Relaxed structures from a DFT study of GaCl3 adsorbed on bare RuAl(110)

They can include metastable forms and reference structures, such as a clean host or a free molecule. Learned potentials proposed many of the starting structures, and made any amorphous part.

A slab (Al32Cl3GaRu32), relaxed in r2SCAN+rVV10 with the first 32 atoms held:
68
Lattice="11.9071 0 0 -5.9535 8.4196 0 0 0 27" pbc="T T F"
Al 1.488 0 5
Al 4.465 0 5
Al 7.442 0 5
Al 10.419 0 5
Ru 0 2.105 5
Ru 2.977 2.105 5
Ru 5.954 2.105 5
Ru 8.93 2.105 5
Al -1.488 4.21 5
Al 1.488 4.21 5
Al 4.465 4.21 5
Al 7.442 4.21 5
Ru -2.977 6.315 5
Ru 0 6.315 5
Ru 2.977 6.315 5
Ru 5.954 6.315 5
Ru 0 0 7.105
Ru 2.977 0 7.105
Ru 5.954 0 7.105
Ru 8.93 0 7.105
Al -1.488 2.105 7.105
Al 1.488 2.105 7.105
Al 4.465 2.105 7.105
Al 7.442 2.105 7.105
Ru -2.977 4.21 7.105
Ru 0 4.21 7.105
Ru 2.977 4.21 7.105
Ru 5.954 4.21 7.105
Al -4.465 6.315 7.105
Al -1.488 6.315 7.105
Al 1.488 6.315 7.105
Al 4.465 6.315 7.105
Al -1.499 8.418 9.143
Al 1.478 0.004 9.185
Ru -0.002 2.109 9.201
Ru 2.983 2.106 9.199
Ru 5.959 2.109 9.205
Ru 8.925 2.103 9.222
Al -1.504 4.209 9.182
Al 1.504 4.201 9.178
Al 4.475 4.213 9.191
Al 7.44 4.225 9.221
Ru -2.972 6.314 9.181
Ru 0.001 6.298 9.192
Ru 2.969 6.321 9.194
Ru 5.956 6.319 9.184
Al 1.497 8.41 9.232
Al 4.471 8.415 9.212
Ru 3.011 0.022 11.248
Al 4.484 6.245 11.241
Al -4.467 6.399 11.24
Al 7.423 1.995 11.26
Al 1.487 2.101 11.29
Al 4.494 2.121 11.323
Al -1.488 2.213 11.279
Ru 0.011 4.249 11.253
Ru 2.979 4.188 11.279
Ru -3.002 4.258 11.342
Al -1.532 6.295 11.286
Al 1.52 6.312 11.26
Ru -0.081 8.373 11.306
Ru 5.925 8.398 11.341
Ru 5.991 4.246 11.354
Ru 3.05 8.366 11.446
Cl 10.505 0.807 13.215
Cl 7.482 3.45 13.183
Ga 1.306 8.337 13.246
Cl 1.485 8.37 15.363

A slab (Al32Cl3GaRu32), relaxed in r2SCAN+rVV10 with the first 32 atoms held:
68
Lattice="11.9071 0 0 -5.9535 8.4196 0 0 0 27" pbc="T T F"
Al 1.488 0 5
Al 4.465 0 5
Al 7.442 0 5
Al 10.419 0 5
Ru 0 2.105 5
Ru 2.977 2.105 5
Ru 5.954 2.105 5
Ru 8.93 2.105 5
Al -1.488 4.21 5
Al 1.488 4.21 5
Al 4.465 4.21 5
Al 7.442 4.21 5
Ru -2.977 6.315 5
Ru 0 6.315 5
Ru 2.977 6.315 5
Ru 5.954 6.315 5
Ru 0 0 7.105
Ru 2.977 0 7.105
Ru 5.954 0 7.105
Ru 8.93 0 7.105
Al -1.488 2.105 7.105
Al 1.488 2.105 7.105
Al 4.465 2.105 7.105
Al 7.442 2.105 7.105
Ru -2.977 4.21 7.105
Ru 0 4.21 7.105
Ru 2.977 4.21 7.105
Ru 5.954 4.21 7.105
Al -4.465 6.315 7.105
Al -1.488 6.315 7.105
Al 1.488 6.315 7.105
Al 4.465 6.315 7.105
Al 1.467 0 9.159
Al 7.434 0.001 9.19
Al 10.429 0.005 9.185
Ru 0.006 2.11 9.2
Ru 2.978 2.111 9.202
Ru 5.946 2.097 9.209
Ru 8.935 2.101 9.196
Al -1.484 4.206 9.184
Al 1.497 4.218 9.183
Al 4.467 4.221 9.225
Al 7.431 4.204 9.188
Ru -2.976 6.307 9.199
Ru -0.005 6.322 9.199
Ru 2.977 6.323 9.186
Ru 5.958 6.312 9.191
Al -1.468 8.411 9.217
Al 4.471 6.375 11.246
Ru 0.013 0.009 11.288
Ru 8.931 0.02 11.258
Al 4.434 2.002 11.265
Al -1.474 2.12 11.301
Al 1.522 2.094 11.316
Al 7.437 2.125 11.273
Ru 0.025 4.212 11.268
Ru 8.924 4.207 11.271
Ru 2.984 4.254 11.349
Al -1.494 6.302 11.281
Al 1.512 6.305 11.262
Al 7.418 6.293 11.305
Ru -3.011 8.375 11.281
Ru 5.931 4.227 11.352
Ru 0.054 8.394 11.406
Cl 4.45 3.484 13.186
Ga 3.446 0.196 13.572
Cl 5.836 0.106 13.831
Cl 2.796 0.448 15.594

A slab (Al32Cl3GaRu32), relaxed in r2SCAN+rVV10 with the first 32 atoms held:
68
Lattice="11.9071 0 0 -5.9535 8.4196 0 0 0 27" pbc="T T F"
Al 1.488 0 5
Al 4.465 0 5
Al 7.442 0 5
Al 10.419 0 5
Ru 0 2.105 5
Ru 2.977 2.105 5
Ru 5.954 2.105 5
Ru 8.93 2.105 5
Al -1.488 4.21 5
Al 1.488 4.21 5
Al 4.465 4.21 5
Al 7.442 4.21 5
Ru -2.977 6.315 5
Ru 0 6.315 5
Ru 2.977 6.315 5
Ru 5.954 6.315 5
Ru 0 0 7.105
Ru 2.977 0 7.105
Ru 5.954 0 7.105
Ru 8.93 0 7.105
Al -1.488 2.105 7.105
Al 1.488 2.105 7.105
Al 4.465 2.105 7.105
Al 7.442 2.105 7.105
Ru -2.977 4.21 7.105
Ru 0 4.21 7.105
Ru 2.977 4.21 7.105
Ru 5.954 4.21 7.105
Al -4.465 6.315 7.105
Al -1.488 6.315 7.105
Al 1.488 6.315 7.105
Al 4.465 6.315 7.105
Al 1.478 4.209 9.141
Al 1.474 0 9.183
Al 7.451 0.004 9.192
Al 10.416 0.016 9.22
Ru 0.006 2.105 9.181
Ru 2.977 2.09 9.192
Ru 5.945 2.113 9.194
Ru 8.932 2.11 9.185
Al -1.499 4.214 9.186
Al 4.473 4.201 9.233
Al 7.448 4.206 9.212
Ru -2.979 6.319 9.202
Ru 0.006 6.316 9.2
Ru 2.982 6.319 9.205
Ru 5.948 6.313 9.222
Al -1.474 8.412 9.177
Al 7.46 2.035 11.242
Al -1.49 2.191 11.24
Ru 0.04 4.229 11.247
Ru -0.027 0.048 11.342
Ru 2.991 0.034 11.253
Al 1.449 2.078 11.285
Al 4.492 2.106 11.258
Ru 2.89 4.167 11.31
Ru 8.9 4.188 11.341
Al 4.445 6.205 11.26
Al -1.487 6.306 11.29
Al 1.515 6.338 11.323
Al -4.465 6.422 11.281
Ru -0.002 8.401 11.279
Ru 8.969 0.038 11.353
Ru 6.027 4.157 11.445
Ga 4.286 4.13 13.245
Cl 7.526 5.017 13.217
Cl 4.503 7.66 13.185
Cl 4.469 4.137 15.364

A slab (Al32Cl3GaRu32), relaxed in r2SCAN+rVV10 with the first 32 atoms held:
68
Lattice="11.9071 0 0 -5.9535 8.4196 0 0 0 27" pbc="T T F"
Al 1.488 0 5
Al 4.465 0 5
Al 7.442 0 5
Al 10.419 0 5
Ru 0 2.105 5
Ru 2.977 2.105 5
Ru 5.954 2.105 5
Ru 8.93 2.105 5
Al -1.488 4.21 5
Al 1.488 4.21 5
Al 4.465 4.21 5
Al 7.442 4.21 5
Ru -2.977 6.315 5
Ru 0 6.315 5
Ru 2.977 6.315 5
Ru 5.954 6.315 5
Ru 0 0 7.105
Ru 2.977 0 7.105
Ru 5.954 0 7.105
Ru 8.93 0 7.105
Al -1.488 2.105 7.105
Al 1.488 2.105 7.105
Al 4.465 2.105 7.105
Al 7.442 2.105 7.105
Ru -2.977 4.21 7.105
Ru 0 4.21 7.105
Ru 2.977 4.21 7.105
Ru 5.954 4.21 7.105
Al -4.465 6.315 7.105
Al -1.488 6.315 7.105
Al 1.488 6.315 7.105
Al 4.465 6.315 7.105
Al 7.453 4.211 9.143
Al 1.503 0.001 9.182
Al 10.404 0.008 9.179
Ru 0.002 2.101 9.201
Ru 2.982 2.107 9.221
Ru 5.948 2.101 9.205
Ru 8.925 2.104 9.2
Al -1.478 4.205 9.185
Al 1.482 4.214 9.211
Al 4.456 4.22 9.231
Ru -2.982 6.315 9.181
Ru -0.002 6.31 9.185
Ru 2.984 6.308 9.194
Ru 5.953 6.331 9.192
Al -1.486 8.405 9.221
Al 1.479 8.416 9.192
Ru 8.896 4.188 11.248
Al -1.485 6.229 11.24
Al 1.469 6.386 11.242
Ru 8.928 0.022 11.279
Al 1.488 1.996 11.277
Al -1.486 2.109 11.291
Al 7.414 2.088 11.323
Al 4.484 2.216 11.26
Ru 0.031 4.231 11.341
Ru 6.034 4.257 11.305
Al -4.422 6.335 11.286
Al 4.434 6.317 11.26
Ru -2.951 8.37 11.341
Ru 5.943 8.38 11.253
Ru 2.902 4.265 11.447
Ru -0.038 8.385 11.354
Cl 4.422 0.761 13.183
Cl 1.404 3.403 13.216
Ga 4.644 4.294 13.245
Cl 4.482 4.263 15.364

A slab (Al32Cl3GaRu32), relaxed in r2SCAN+rVV10 with the first 32 atoms held:
68
Lattice="11.9071 0 0 -5.9535 8.4196 0 0 0 27" pbc="T T F"
Al 1.488 0 5
Al 4.465 0 5
Al 7.442 0 5
Al 10.419 0 5
Ru 0 2.105 5
Ru 2.977 2.105 5
Ru 5.954 2.105 5
Ru 8.93 2.105 5
Al -1.488 4.21 5
Al 1.488 4.21 5
Al 4.465 4.21 5
Al 7.442 4.21 5
Ru -2.977 6.315 5
Ru 0 6.315 5
Ru 2.977 6.315 5
Ru 5.954 6.315 5
Ru 0 0 7.105
Ru 2.977 0 7.105
Ru 5.954 0 7.105
Ru 8.93 0 7.105
Al -1.488 2.105 7.105
Al 1.488 2.105 7.105
Al 4.465 2.105 7.105
Al 7.442 2.105 7.105
Ru -2.977 4.21 7.105
Ru 0 4.21 7.105
Ru 2.977 4.21 7.105
Ru 5.954 4.21 7.105
Al -4.465 6.315 7.105
Al -1.488 6.315 7.105
Al 1.488 6.315 7.105
Al 4.465 6.315 7.105
Al 7.452 0.002 9.14
Al 1.483 0.005 9.212
Al 4.459 0.01 9.234
Ru -0.002 2.101 9.185
Ru 2.986 2.098 9.194
Ru 5.953 2.121 9.191
Ru 8.924 2.106 9.181
Al -1.486 4.195 9.22
Al 1.48 4.206 9.193
Al 4.45 4.218 9.177
Al 7.457 4.211 9.184
Ru -2.971 6.318 9.222
Ru -0.005 6.311 9.205
Ru 2.971 6.314 9.199
Ru 5.956 6.312 9.202
Al 4.475 8.416 9.186
Al 10.419 2.019 11.24
Al 1.471 2.176 11.242
Ru 2.933 8.401 11.247
Ru 0.03 0.024 11.341
Ru 6.045 0.044 11.312
Al 4.44 2.103 11.259
Al 7.481 2.135 11.284
Ru 2.98 4.229 11.279
Ru 5.939 4.177 11.253
Ru 8.958 4.164 11.342
Al 7.442 6.208 11.281
Al 1.463 6.29 11.323
Al 4.463 6.326 11.29
Al -1.467 6.425 11.259
Ru 2.904 0.054 11.445
Ru -0.039 4.172 11.352
Ga 4.647 0.078 13.244
Cl -1.526 4.97 13.184
Cl -4.551 7.614 13.216
Cl 4.457 0.03 15.361

A slab (Al32Cl3GaRu32), relaxed in rev-vdW-DF2 with the first 32 atoms held:
68
Lattice="11.9714 0 0 -5.9857 8.465 0 0 0 27.1458" pbc="T T F"
Al 1.496 0 5.027
Al 4.489 0 5.027
Al 7.482 0 5.027
Al 10.475 0 5.027
Ru 0 2.116 5.027
Ru 2.993 2.116 5.027
Ru 5.986 2.116 5.027
Ru 8.978 2.116 5.027
Al -1.496 4.233 5.027
Al 1.496 4.233 5.027
Al 4.489 4.233 5.027
Al 7.482 4.233 5.027
Ru -2.993 6.349 5.027
Ru 0 6.349 5.027
Ru 2.993 6.349 5.027
Ru 5.986 6.349 5.027
Ru 0 0 7.143
Ru 2.993 0 7.143
Ru 5.986 0 7.143
Ru 8.978 0 7.143
Al -1.496 2.116 7.143
Al 1.496 2.116 7.143
Al 4.489 2.116 7.143
Al 7.482 2.116 7.143
Ru -2.993 4.233 7.143
Ru 0 4.233 7.143
Ru 2.993 4.233 7.143
Ru 5.986 4.233 7.143
Al -4.489 6.349 7.143
Al -1.496 6.349 7.143
Al 1.496 6.349 7.143
Al 4.489 6.349 7.143
Al 1.485 0.001 9.233
Ru -0.003 2.116 9.248
Ru 2.998 2.115 9.25
Ru 5.99 2.12 9.249
Al -1.513 4.233 9.229
Al 1.509 4.223 9.218
Al 4.501 4.236 9.237
Ru -2.986 6.349 9.233
Ru -0.001 6.333 9.241
Ru 2.985 6.354 9.242
Ru 5.986 6.354 9.236
Al -1.502 8.463 9.192
Ru 8.974 2.112 9.262
Al 7.481 4.248 9.262
Al 1.509 8.454 9.279
Al 4.487 8.459 9.261
Ru 3.031 0.025 11.291
Al 7.472 2.013 11.319
Ru 2.989 4.2 11.317
Ru 0.015 4.262 11.293
Al 1.526 6.338 11.329
Al 4.5 6.27 11.329
Al -4.491 6.441 11.325
Al 1.488 2.1 11.375
Al 4.527 2.132 11.412
Al -1.506 2.229 11.352
Ru -3.023 4.284 11.384
Ru 6.028 4.268 11.39
Al -1.53 6.329 11.381
Ru -0.067 8.424 11.351
Ru 5.944 8.441 11.378
Ru 3.059 8.411 11.505
Cl 10.567 0.774 13.289
Cl 7.512 3.506 13.254
Ga 1.29 8.385 13.339
Cl 1.468 8.395 15.483

A slab (Al32Cl3GaRu32), relaxed in vdW-DF2 with the first 32 atoms held:
68
Lattice="12.2309 0 0 -6.1155 8.6486 0 0 0 27.7344" pbc="T T F"
Al 1.528 0 5.136
Al 4.586 0 5.136
Al 7.644 0 5.136
Al 10.702 0 5.136
Ru 0 2.162 5.136
Ru 3.058 2.162 5.136
Ru 6.116 2.162 5.136
Ru 9.173 2.162 5.136
Al -1.529 4.324 5.136
Al 1.529 4.324 5.136
Al 4.586 4.324 5.136
Al 7.644 4.324 5.136
Ru -3.058 6.487 5.136
Ru 0 6.487 5.136
Ru 3.058 6.487 5.136
Ru 6.116 6.487 5.136
Ru 0 0 7.298
Ru 3.058 0 7.298
Ru 6.116 0 7.298
Ru 9.173 0 7.298
Al -1.528 2.162 7.298
Al 1.529 2.162 7.298
Al 4.586 2.162 7.298
Al 7.644 2.162 7.298
Ru -3.058 4.324 7.298
Ru 0 4.324 7.298
Ru 3.058 4.324 7.298
Ru 6.116 4.324 7.298
Al -4.586 6.487 7.298
Al -1.528 6.487 7.298
Al 1.529 6.487 7.298
Al 4.586 6.487 7.298
Al 1.511 0.001 9.433
Al 4.584 0 9.395
Ru 3.064 2.159 9.438
Al -1.55 4.33 9.428
Al 1.544 4.311 9.413
Al 4.601 4.327 9.437
Ru -3.051 6.491 9.427
Ru -0.002 6.473 9.434
Ru 3.052 6.491 9.433
Ru 6.115 6.491 9.428
Ru -0.008 2.16 9.453
Ru 6.123 2.166 9.451
Ru 9.169 2.155 9.482
Al 7.643 4.343 9.457
Al 1.544 8.633 9.484
Al 4.583 8.64 9.461
Ru 3.093 0.033 11.538
Ru 0.026 4.373 11.537
Al 1.574 6.465 11.546
Al 7.628 2.036 11.558
Al 1.523 2.148 11.602
Al 4.627 2.171 11.642
Al -1.535 2.328 11.596
Ru 3.055 4.28 11.564
Ru -3.093 4.412 11.619
Ru 6.159 4.372 11.63
Al 4.597 6.397 11.56
Al -1.568 6.476 11.62
Al -4.595 6.598 11.558
Ru -0.054 8.599 11.623
Ru 6.065 8.613 11.617
Ru 3.116 8.563 11.753
Cl 10.788 0.988 13.603
Cl 7.689 3.457 13.587
Ga 1.269 8.487 13.692
Cl 1.608 8.395 15.868
